Relaxed structures from a DFT study of an O vacancy near the interface of amorphous HfO2 on amorphous SiO2

They can include metastable forms and reference structures, such as a clean host or a free molecule. Learned potentials proposed many of the starting structures, and made any amorphous part.

A reaction's end (H2Hf40O149Si35, charge +2), relaxed in r2SCAN:
226
Lattice="11 0 0 0 11 0 0 0 24.3671" pbc="T T T"
O 7.201 3.809 0.145
Hf 8.035 7.456 0.131
Si 8.059 2.422 0.207
Hf 3.359 10.713 0.231
O 1.385 3.236 0.49
O 0.989 8.725 0.772
O 7.028 1.343 0.925
Hf 4.374 7.551 0.876
O 9.398 2.779 1.117
Hf 10.861 4.406 1.174
O 6.242 8.106 1.157
O 1.718 0.339 1.348
O 9.096 8.878 1.278
Hf 7.262 10.154 1.386
Hf 10.841 10.484 1.514
O 4.105 0.891 1.865
O 8.627 6.325 1.87
O 3.557 9.294 1.855
O 8.957 0.211 1.982
Hf 2.463 2.165 2.007
O 0.713 5.855 2.242
O 4.194 3.393 2.541
O 3.468 6.708 2.47
Hf 5.709 1.956 2.751
O 5.891 10.792 2.941
O 7.381 3.063 3.006
O 0.088 9.092 3.033
O 0.033 1.131 3.099
Hf 9.185 1.877 3.135
Hf 1.584 7.651 3.125
O 1.349 3.384 3.218
O 9.805 4.138 3.208
Hf 9.27 8.061 3.155
O 7.539 9.033 3.172
Hf 7.913 5.023 3.316
Hf 3.749 10.452 3.477
Hf 4.037 5.142 3.699
O 5.995 5.511 3.719
O 2.621 1.08 3.898
Hf 0.397 4.966 4.282
O 10.87 7.045 4.32
O 8.052 0.59 4.379
O 2.741 8.761 4.402
O 8.308 6.662 4.512
O 2.179 5.958 4.56
O 5.394 1.745 4.692
Hf 6.728 9.938 4.726
Hf 1.082 1.867 4.923
O 9.946 2.208 5.231
O 9.17 9.109 5.222
O 4.744 10.125 5.167
O 3.839 3.873 5.312
O 7.676 4.374 5.535
O 6.149 8.11 5.499
O 4.448 6.271 5.586
O 0.329 0.044 5.722
O 1.241 3.794 5.72
Hf 6.529 6.16 5.823
Hf 9.271 0.11 5.916
O 10.176 5.267 6.012
H 7.402 1.873 6.097
Hf 9.758 7.3 6.105
Hf 4.094 8.355 6.091
Hf 4.379 2.193 6.343
H 7.418 10.432 6.511
O 2.382 1.613 6.62
Hf 9.213 3.612 6.617
Hf 2.7 5.142 6.552
O 7.991 1.727 6.866
O 8.072 6.801 7.121
O 0.381 8.025 7.088
O 2.741 9.74 7.316
O 3.073 7.023 7.395
Hf 0.789 10.031 7.366
O 4.959 0.504 7.476
O 5.795 2.927 7.648
O 9.674 10.429 7.752
O 3.349 3.704 7.934
O 5.039 8.739 7.88
O 10.93 3.041 7.977
O 1.201 5.471 8.005
O 5.822 5.789 8.049
Hf 6.594 1.134 8.472
Hf 1.793 2.245 8.497
O 8.748 4.205 8.509
O 0.816 0.488 8.771
Hf 1.623 7.37 8.76
Hf 3.983 10.306 8.918
Hf 7.793 6.062 8.989
Hf 5.029 4.071 9.26
Hf 10.804 4.63 9.27
O 9.778 6.467 9.311
Hf 4.878 7.374 9.336
O 3.345 1.275 9.441
O 8.424 1.297 9.539
O 0.384 8.959 9.485
O 3.138 8.469 9.624
O 6.051 10.472 9.618
Hf 9.985 10.886 9.75
O 6.914 7.634 9.793
O 3.777 5.776 9.897
O 5.943 2.241 10.077
O 6.812 4.68 10.218
O 1.342 3.505 10.26
O 1.061 6.272 10.494
Hf 7.978 3.036 10.62
O 9.024 9.292 10.622
O 9.83 3.768 10.944
Hf 10.402 7.72 10.898
O 3.936 3.627 11.013
Hf 7.019 9.345 11.051
O 10.668 0.933 11.208
O 3.821 10.559 11.232
O 5.078 8.316 11.264
Hf 4.11 1.641 11.405
Hf 2.558 5.069 11.48
Hf 0.24 2.621 11.946
O 8.986 6.677 11.907
O 7.389 10.969 12.067
Si 4.152 9.297 12.194
O 2.307 1.857 12.333
O 7.793 2.513 12.456
O 0.355 7.986 12.563
O 5.401 1.532 12.857
Si 6.984 1.21 13.018
O 1.046 4.357 12.963
O 3.477 5.92 12.983
O 7.272 8.231 12.974
O 2.946 8.686 13.062
Si 8.416 7.086 13.346
O 5.259 9.76 13.326
O 0.304 1.913 13.81
Si 1.831 1.425 13.875
O 1.998 10.859 14.018
Si 0.076 7.668 14.122
Si 6.16 8.687 14.144
O 9.659 4.196 14.234
O 7.73 5.902 14.189
O 9.473 7.852 14.309
Si 0.25 4.606 14.422
Si 4.316 6.058 14.36
O 5.345 7.333 14.368
Si 2.34 9.36 14.428
O 7.445 0.897 14.528
O 5.072 4.637 14.579
O 0.449 6.188 14.602
O 2.802 2.194 14.881
O 0.995 8.672 14.973
Si 8.423 4.778 15.151
O 7.04 9.389 15.293
O 3.442 9.329 15.606
O 7.229 3.829 15.729
O 3.466 6.322 15.728
Si 7.64 10.87 15.743
O 0.715 3.913 15.796
Si 5.61 3.945 15.957
O 4.941 2.497 16.265
O 9.166 10.927 16.306
Si 3.395 2.037 16.384
O 9.18 5.43 16.419
O 3.095 0.545 16.897
O 0.279 1.467 16.858
O 6.726 0.322 16.98
Si 0.88 2.981 17.109
Si 3.354 9.977 17.094
O 5.088 4.877 17.194
Si 4.213 6.257 17.181
O 2.484 2.955 17.361
O 5.326 7.416 17.396
Si 9.997 0.678 17.495
O 4.72 9.882 17.877
Si 8.945 5.736 17.986
O 2.327 9.112 17.995
O 7.649 6.627 18.133
Si 6.161 10.444 18.194
O 9.138 1.828 18.282
O 3.109 6.531 18.333
O 0.137 3.529 18.444
Si 6.469 7.595 18.533
O 7.041 9.116 18.502
O 10.214 6.529 18.573
O 10.395 10.604 18.651
O 8.68 4.366 18.797
Si 9.685 3.142 19.075
Si 2.592 7.905 19.061
O 6.052 0.394 19.468
O 1.231 7.602 19.816
Si 10.691 7.213 19.947
O 5.941 7.184 20.014
Si 9.908 10.19 20.148
O 3.645 8.384 20.212
O 9.868 8.578 20.27
O 8.447 10.79 20.476
Si 7.064 0.587 20.683
O 9.741 2.916 20.696
O 7.269 2.167 20.842
Si 4.764 7.572 21.054
O 10.538 6.141 21.17
O 10.919 10.826 21.255
Si 8.435 2.913 21.659
O 4.05 6.257 21.68
O 6.32 0.031 21.996
O 7.913 4.392 22.049
O 5.432 8.522 22.214
O 1.09 1.794 22.587
Si 0.46 0.279 22.694
O 2.708 4.054 22.685
O 5.312 4.203 22.708
Si 10.695 6.5 22.739
Si 3.971 5.114 22.836
O 1.069 7.412 22.811
Si 6.144 9.774 22.95
O 1.742 10.213 23.046
O 8.612 2.096 23.075
Si 6.781 4.675 23.18
O 9.469 7.396 23.205
Si 2.12 2.736 23.414
O 6.79 6.208 23.601
Si 1.639 8.622 23.674
O 7.53 9.39 23.715
O 10.746 5.236 23.787
O 3.259 8.58 23.855
O 10.515 0.051 23.958
O 3.232 1.76 24.079
O 3.946 5.866 24.264
O 5.318 10.333 24.255

A reaction's end (H2Hf40O149Si35, charge +2), relaxed in r2SCAN:
226
Lattice="11 0 0 0 11 0 0 0 24.3671" pbc="T T T"
O 7.176 3.781 0.126
Hf 8.025 7.462 0.128
Si 8.068 2.417 0.175
Hf 3.352 10.727 0.213
O 1.372 3.227 0.539
O 0.905 8.728 0.713
O 7.073 1.312 0.901
Hf 4.348 7.57 0.893
O 9.407 2.791 1.08
Hf 10.865 4.463 1.16
O 6.227 8.108 1.153
O 1.703 0.271 1.315
O 9.087 8.903 1.283
Hf 7.257 10.154 1.402
Hf 10.824 10.45 1.48
O 4.052 0.89 1.883
O 8.628 6.34 1.869
O 3.53 9.286 1.874
O 8.976 0.198 2.145
Hf 2.32 2.08 2.096
O 0.719 5.87 2.259
O 4.164 3.377 2.522
O 3.45 6.71 2.49
Hf 5.677 1.985 2.673
O 0.174 1.333 2.936
O 5.902 10.792 2.949
O 7.41 3.044 2.972
O 0.1 9.091 3.036
Hf 9.268 1.964 3.083
O 9.823 4.168 3.164
Hf 1.598 7.639 3.182
Hf 9.275 8.062 3.163
O 7.523 9.006 3.158
O 1.458 3.45 3.347
Hf 7.888 5.03 3.315
Hf 3.78 10.441 3.491
Hf 3.994 5.101 3.685
O 5.964 5.468 3.696
O 2.609 1.023 3.958
Hf 0.374 4.97 4.34
O 10.846 7.056 4.342
O 2.756 8.766 4.435
O 7.901 0.743 4.46
O 8.296 6.656 4.509
O 5.449 1.793 4.641
O 2.152 5.982 4.594
H 7.192 1.357 4.783
Hf 6.749 9.817 4.764
Hf 1.113 1.913 4.997
O 9.963 2.237 5.15
O 9.06 9.152 5.227
O 4.787 10.11 5.183
O 3.823 3.856 5.305
O 7.648 4.355 5.504
O 6.134 8.051 5.497
O 4.435 6.241 5.594
O 0.281 0.092 5.756
O 1.24 3.821 5.796
Hf 6.506 6.099 5.854
O 10.132 5.251 6.035
Hf 9.231 0.173 6.058
Hf 9.736 7.274 6.124
Hf 4.085 8.338 6.107
Hf 4.44 2.208 6.336
H 7.362 10.467 6.55
O 2.424 1.626 6.624
Hf 9.105 3.515 6.643
Hf 2.715 5.137 6.576
O 8.219 1.673 7.043
O 8.044 6.789 7.124
O 0.383 8.01 7.074
O 2.759 9.747 7.31
O 3.092 7.023 7.414
Hf 0.801 10.012 7.358
O 4.997 0.536 7.47
O 5.866 2.952 7.607
O 9.682 10.336 7.782
O 3.393 3.694 7.933
O 5.063 8.738 7.869
O 10.932 3.024 7.972
O 1.225 5.467 8.022
O 5.832 5.778 8.042
Hf 6.697 1.153 8.392
Hf 1.807 2.242 8.503
O 8.735 4.199 8.521
O 0.811 0.49 8.737
Hf 1.641 7.369 8.78
Hf 4.04 10.324 8.908
Hf 7.807 6.063 9.008
Hf 10.802 4.609 9.242
Hf 5.061 4.066 9.253
O 9.795 6.464 9.288
Hf 4.889 7.38 9.341
O 3.35 1.267 9.438
O 0.415 8.945 9.483
O 3.164 8.486 9.618
O 6.107 10.482 9.58
O 8.449 1.263 9.659
O 6.926 7.642 9.785
Hf 10.011 10.896 9.776
O 3.792 5.782 9.896
O 5.978 2.249 10.035
O 1.356 3.504 10.247
O 6.817 4.697 10.237
O 1.079 6.275 10.501
Hf 7.97 3.032 10.649
O 9.052 9.298 10.637
O 9.842 3.745 10.933
Hf 10.413 7.713 10.889
O 3.958 3.628 10.998
Hf 7.042 9.366 11.027
O 10.784 0.891 11.222
O 3.869 10.569 11.222
O 5.103 8.33 11.262
Hf 4.132 1.649 11.396
Hf 2.574 5.069 11.475
Hf 0.261 2.62 11.936
O 8.981 6.673 11.88
O 7.376 10.955 12.105
Si 4.17 9.305 12.191
O 2.34 1.873 12.333
O 7.804 2.506 12.485
O 0.357 7.972 12.556
O 5.407 1.548 12.861
Si 6.984 1.209 13.042
O 1.06 4.358 12.956
O 3.492 5.919 12.981
O 7.274 8.232 12.967
O 2.943 8.696 13.035
Si 8.412 7.078 13.322
O 5.251 9.758 13.35
O 0.327 1.928 13.806
Si 1.852 1.435 13.868
O 2.006 10.867 14.006
Si 0.077 7.658 14.114
Si 6.169 8.685 14.143
O 9.671 4.196 14.235
O 7.729 5.883 14.156
O 9.472 7.83 14.293
Si 0.264 4.602 14.418
Si 4.328 6.055 14.361
O 5.359 7.327 14.376
Si 2.337 9.363 14.405
O 7.429 0.905 14.557
O 5.079 4.63 14.582
O 0.464 6.184 14.601
O 2.821 2.197 14.881
O 0.989 8.68 14.952
Si 8.427 4.781 15.137
O 7.049 9.386 15.297
O 3.433 9.32 15.587
O 7.239 3.832 15.729
O 3.473 6.315 15.727
O 0.73 3.914 15.794
Si 7.65 10.864 15.755
Si 5.62 3.939 15.958
O 4.958 2.486 16.269
O 9.187 10.922 16.291
Si 3.41 2.031 16.383
O 9.172 5.461 16.399
O 3.099 0.539 16.889
O 0.296 1.466 16.852
O 6.767 0.309 17.017
Si 0.897 2.98 17.104
Si 3.355 9.969 17.074
O 5.088 4.867 17.196
Si 4.209 6.244 17.184
O 2.5 2.952 17.36
O 5.318 7.402 17.419
Si 10.008 0.681 17.48
O 4.731 9.87 17.835
Si 8.945 5.748 17.97
O 2.334 9.107 17.983
O 7.64 6.619 18.15
Si 6.158 10.428 18.206
O 9.145 1.836 18.256
O 3.098 6.518 18.33
O 0.151 3.528 18.437
O 7.027 9.1 18.538
O 10.21 6.551 18.553
Si 6.458 7.579 18.558
O 10.394 10.615 18.648
O 8.693 4.371 18.771
Si 9.692 3.147 19.052
Si 2.591 7.9 19.05
O 6.009 0.369 19.485
O 1.226 7.609 19.806
Si 10.684 7.23 19.93
O 5.933 7.162 20.039
Si 9.892 10.207 20.141
O 3.645 8.381 20.201
O 9.867 8.595 20.267
O 8.423 10.793 20.456
Si 7.04 0.584 20.682
O 9.727 2.921 20.673
O 7.249 2.166 20.824
Si 4.75 7.572 21.065
O 10.514 6.157 21.151
O 10.882 10.861 21.256
Si 8.421 2.916 21.63
O 4.019 6.269 21.698
O 6.319 0.039 22.014
O 7.89 4.388 22.033
O 5.415 8.531 22.224
O 1.033 1.831 22.618
Si 0.424 0.307 22.695
O 2.68 4.068 22.73
O 5.287 4.216 22.712
Si 10.691 6.526 22.715
O 1.065 7.437 22.762
Si 3.946 5.126 22.855
O 8.616 2.099 23.044
Si 6.137 9.778 22.962
O 1.709 10.24 23.028
Si 6.764 4.668 23.17
O 9.465 7.409 23.207
Si 2.098 2.738 23.445
O 6.8 6.197 23.607
Si 1.609 8.647 23.643
O 7.525 9.391 23.721
O 10.763 5.265 23.766
O 3.226 8.604 23.863
O 10.467 0.067 23.957
O 3.213 1.724 24.028
O 3.937 5.886 24.279
O 5.319 10.33 24.277

A reaction's end (H2Hf40O149Si35, charge +2), relaxed in r2SCAN:
226
Lattice="11 0 0 0 11 0 0 0 24.3671" pbc="T T T"
Hf 7.973 7.409 -0.002
O 7.17 3.772 0.129
Si 8.109 2.434 0.198
Hf 3.274 10.747 0.242
O 1.334 3.053 0.431
O 0.89 8.713 0.499
O 7.124 1.296 0.9
Hf 4.334 7.621 0.914
O 9.409 2.833 1.144
O 9.171 8.812 1.102
O 6.232 8.091 1.167
Hf 10.796 10.296 1.192
O 1.544 0.376 1.258
Hf 10.968 4.408 1.261
Hf 7.368 10.111 1.375
O 8.491 6.209 1.704
O 3.955 0.903 1.871
O 9.134 0.211 2.045
O 3.404 9.303 2.006
Hf 2.192 2.145 2.16
O 0.193 6.248 2.332
O 4.164 3.374 2.493
O 3.417 6.735 2.495
Hf 5.648 1.925 2.577
O 1.492 4.069 2.739
Hf 9.566 7.705 2.831
O 6.001 10.705 2.826
O 0.174 9.091 2.888
O 7.365 2.964 3.063
O 7.848 8.914 3.08
O 0.258 1.811 3.152
Hf 9.218 1.907 3.178
O 9.775 4.142 3.272
Hf 7.852 5 3.281
Hf 1.743 7.817 3.289
Hf 3.937 5.073 3.62
Hf 3.861 10.575 3.593
O 5.93 5.438 3.725
O 2.442 1.015 3.968
Hf 0.3 5.145 4.296
O 8.517 6.631 4.349
O 4.925 1.474 4.375
O 8.072 0.499 4.502
O 10.961 7.293 4.526
O 2.151 6.043 4.57
O 2.781 8.906 4.586
Hf 6.983 9.707 4.599
Hf 1.023 1.818 5.149
O 4.989 10.024 5.144
O 9.899 2.189 5.299
O 3.908 3.887 5.322
H 6.58 2.054 5.439
O 1.273 3.805 5.5
O 7.676 4.41 5.516
O 6.213 7.961 5.458
H 6.61 2.78 5.614
O 4.388 6.282 5.601
O 8.734 9.25 5.734
O 0.256 0.055 5.902
Hf 6.429 6.048 5.892
O 10.158 5.286 6.067
Hf 9.696 7.372 6.135
Hf 4.182 8.368 6.11
Hf 9.234 0.269 6.156
Hf 4.457 2.164 6.265
Hf 2.714 5.186 6.541
O 2.483 1.677 6.671
Hf 9.133 3.583 6.672
O 8.022 6.706 7.094
O 8.152 1.665 7.167
O 0.331 8.046 7.171
O 5.106 0.543 7.428
O 3.115 7.054 7.431
O 2.733 9.843 7.383
Hf 0.755 10.015 7.577
O 5.761 3.013 7.7
O 10.989 3.091 7.913
O 5.093 8.795 7.882
O 9.661 10.434 7.948
O 3.324 3.807 7.975
O 1.208 5.507 7.976
O 5.788 5.828 8.059
Hf 6.642 1.299 8.534
Hf 1.843 2.296 8.567
O 8.749 4.231 8.564
Hf 1.67 7.363 8.796
O 0.796 0.586 8.884
Hf 4.051 10.363 8.904
Hf 7.806 6.118 9.007
Hf 10.812 4.661 9.245
Hf 4.994 4.141 9.292
O 9.792 6.515 9.29
O 3.436 1.335 9.427
Hf 4.896 7.427 9.358
O 0.478 8.955 9.544
O 3.193 8.537 9.629
O 6.126 10.563 9.625
O 8.422 1.419 9.779
O 6.944 7.726 9.758
Hf 9.929 0.042 9.893
O 3.759 5.861 9.943
O 5.955 2.373 10.159
O 1.333 3.526 10.265
O 6.782 4.807 10.257
O 1.054 6.259 10.484
O 9.068 9.361 10.695
Hf 7.95 3.181 10.752
Hf 10.412 7.748 10.894
O 3.904 3.687 11.046
O 9.848 3.831 10.975
Hf 7.046 9.41 11.059
O 3.875 10.621 11.23
O 5.117 8.374 11.272
O 10.757 0.936 11.372
Hf 4.129 1.698 11.433
Hf 2.557 5.131 11.536
O 8.94 6.707 11.841
Hf 0.252 2.689 11.984
O 7.386 0.012 12.133
Si 4.17 9.348 12.192
O 2.324 1.9 12.354
O 7.774 2.581 12.564
O 0.384 7.851 12.566
O 5.39 1.577 12.899
O 1.086 4.407 13.008
O 3.499 5.975 13.025
O 7.269 8.255 12.979
O 2.923 8.746 13.006
Si 6.971 1.254 13.08
Si 8.397 7.08 13.302
O 5.25 9.78 13.36
Si 1.841 1.459 13.89
O 0.339 2.018 13.866
O 1.93 10.885 14.006
O 7.724 5.863 14.111
Si 0.078 7.616 14.134
Si 6.17 8.711 14.16
O 9.692 4.207 14.253
O 9.47 7.803 14.276
Si 4.346 6.075 14.401
O 5.375 7.349 14.414
Si 2.301 9.385 14.383
Si 0.283 4.595 14.483
O 7.387 0.939 14.597
O 5.085 4.639 14.595
O 0.471 6.175 14.705
O 2.85 2.171 14.899
O 0.967 8.684 14.933
Si 8.425 4.789 15.126
O 7.058 9.413 15.303
O 3.411 9.334 15.547
O 7.251 3.825 15.714
O 3.501 6.317 15.772
Si 7.686 10.879 15.759
O 0.733 3.893 15.857
Si 5.635 3.919 15.956
O 9.25 10.948 16.189
O 4.998 2.453 16.253
Si 3.45 2.005 16.396
O 9.131 5.504 16.387
O 3.147 0.52 16.923
O 0.364 1.41 16.881
Si 3.4 9.944 17.05
O 6.897 0.29 17.093
Si 0.943 2.933 17.144
O 5.096 4.814 17.213
Si 4.238 6.202 17.226
Si 10.049 0.616 17.448
O 2.55 2.932 17.374
O 5.372 7.331 17.469
O 4.83 9.817 17.698
Si 8.969 5.688 17.982
O 2.407 9.08 17.982
Si 6.215 10.369 18.21
O 9.218 1.748 18.285
O 7.683 6.549 18.283
O 3.125 6.48 18.366
O 0.209 3.458 18.489
O 10.328 10.445 18.54
O 10.263 6.445 18.559
Si 6.493 7.52 18.622
O 7.064 9.037 18.57
O 8.727 4.271 18.707
Si 9.736 3.076 19.066
Si 2.613 7.874 19.059
O 6.002 0.273 19.509
O 1.229 7.605 19.78
Si 10.711 7.141 19.939
O 5.938 7.125 20.096
Si 9.879 10.095 20.065
O 3.653 8.357 20.219
O 9.85 8.488 20.263
O 8.432 10.702 20.463
Si 7.054 0.51 20.69
O 9.744 2.897 20.689
O 7.293 2.089 20.811
Si 4.743 7.542 21.099
O 10.958 10.8 21.058
O 10.583 6.052 21.152
Si 8.43 2.872 21.633
O 4.007 6.246 21.733
O 6.313 0.034 22.037
O 7.844 4.331 22.005
O 5.39 8.524 22.242
O 1.066 1.786 22.447
Si 0.475 0.264 22.5
O 1.134 7.385 22.643
Si 10.787 6.422 22.723
O 2.667 4.053 22.753
O 5.241 4.16 22.754
Si 3.924 5.109 22.9
O 1.759 10.21 22.878
Si 6.075 9.784 22.984
O 8.652 2.108 23.07
Si 6.731 4.619 23.149
O 9.499 7.241 23.193
Si 2.102 2.654 23.361
O 6.738 6.173 23.493
Si 1.664 8.627 23.478
O 7.487 9.373 23.698
O 10.459 10.991 23.709
O 3.244 1.608 23.83
O 10.961 5.236 23.838
O 3.246 8.62 23.867
O 3.945 5.913 24.312
O 5.252 10.308 24.298
